Relaxed structures: Pm-3m LaPd3(111) on Pm-3m ScAl3(111)

1 cell of LaPd3(111) on 1 of ScAl3(111), with [1-10] along [10-1]; the film is strained by −2.5% and −2.5% in the plane and +2.5% along its normal. The learned potential PET-MAD placed the film on the substrate, for up to three pairs of terminations. DFT then relaxed up to 6 Å on each side of the interface, with the rest of the substrate held and the rest of the film rigid, and the same atoms of each slab alone.

The interface (15 Al, 5 La, 15 Pd and 5 Sc atoms), relaxed in r2SCAN+rVV10:
40
Lattice="5.7692 0 0 -2.8846 4.9963 0 0 0 35.84" pbc="T T F"
Al 1.458 0.847 6.906
Al 4.307 0.847 6.908
Al 2.882 3.308 6.907
Sc -0.005 3.335 6.993
Al 2.882 0.013 9.307
Al 1.451 2.494 9.309
Al 4.314 2.494 9.308
Sc 5.766 0.001 9.371
Al 0 1.665 11.688
Sc 2.885 1.665 11.688
Al -1.442 4.164 11.688
Al 1.442 4.164 11.688
Sc 0.006 3.327 14.014
Al 1.442 0.828 14.057
Al 4.332 0.83 14.06
Al 2.889 3.333 14.058
Al -1.403 2.512 16.405
Al 1.415 2.514 16.403
Sc -2.879 4.993 16.429
Al 0.008 4.956 16.404
Pd 0.005 1.712 18.635
Pd -1.386 4.131 18.634
Pd 1.404 4.135 18.634
La 2.886 1.664 19.063
Pd -1.411 2.501 21.333
Pd 1.426 2.507 21.338
La -2.871 4.988 21.273
Pd 0.012 4.967 21.334
Pd 1.452 0.828 23.79
Pd 4.336 0.827 23.791
La 0.009 3.325 23.791
Pd 2.893 3.324 23.79
La 2.897 1.662 26.227
Pd 0.01 1.637 26.27
Pd -1.457 4.174 26.273
Pd 1.477 4.177 26.272
Pd -1.42 2.506 28.612
Pd 1.438 2.504 28.61
Pd 0.011 4.985 28.607
La 0.006 0.005 28.96

The slab of Pm-3m ScAl3(111) alone (15 Al and 5 Sc atoms), relaxed in r2SCAN+rVV10:
20
Lattice="5.7692 0 0 -2.8846 4.9963 0 0 0 23.04" pbc="T T F"
Al 1.458 0.847 6.738
Al 4.307 0.847 6.74
Al 2.882 3.308 6.739
Sc -0.005 3.335 6.825
Al 2.882 0.013 9.139
Al 1.451 2.494 9.141
Al 4.314 2.494 9.14
Sc 5.766 0.001 9.203
Al 0 1.665 11.52
Sc 2.885 1.665 11.52
Al -1.442 4.164 11.52
Al 1.442 4.164 11.52
Al 1.468 0.839 13.908
Al 4.308 0.844 13.908
Sc 0.008 3.326 13.86
Al 2.892 3.306 13.908
Sc -2.882 4.995 16.192
Al 2.898 0.029 16.356
Al 1.467 2.484 16.367
Al 4.308 2.472 16.356

The strained slab of Pm-3m LaPd3(111) alone (5 La and 15 Pd atoms), relaxed in r2SCAN+rVV10:
20
Lattice="5.7692 0 0 -2.8846 4.9963 0 0 0 24" pbc="T T F"
La 2.894 1.66 6.83
Pd 0.012 1.678 7.183
Pd -1.409 4.143 7.185
Pd 1.435 4.143 7.183
Pd 2.898 0.013 9.525
Pd 1.47 2.479 9.526
Pd 4.319 2.476 9.525
La -2.87 4.985 9.559
Pd 1.454 0.823 11.999
Pd 4.338 0.822 12
La 0.011 3.32 12
Pd 2.895 3.319 11.999
La 2.898 1.657 14.436
Pd 0.012 1.632 14.479
Pd -1.455 4.169 14.482
Pd 1.479 4.172 14.481
Pd -1.418 2.501 16.821
Pd 1.44 2.499 16.819
Pd 0.013 4.98 16.816
La 0.008 0.001 17.169
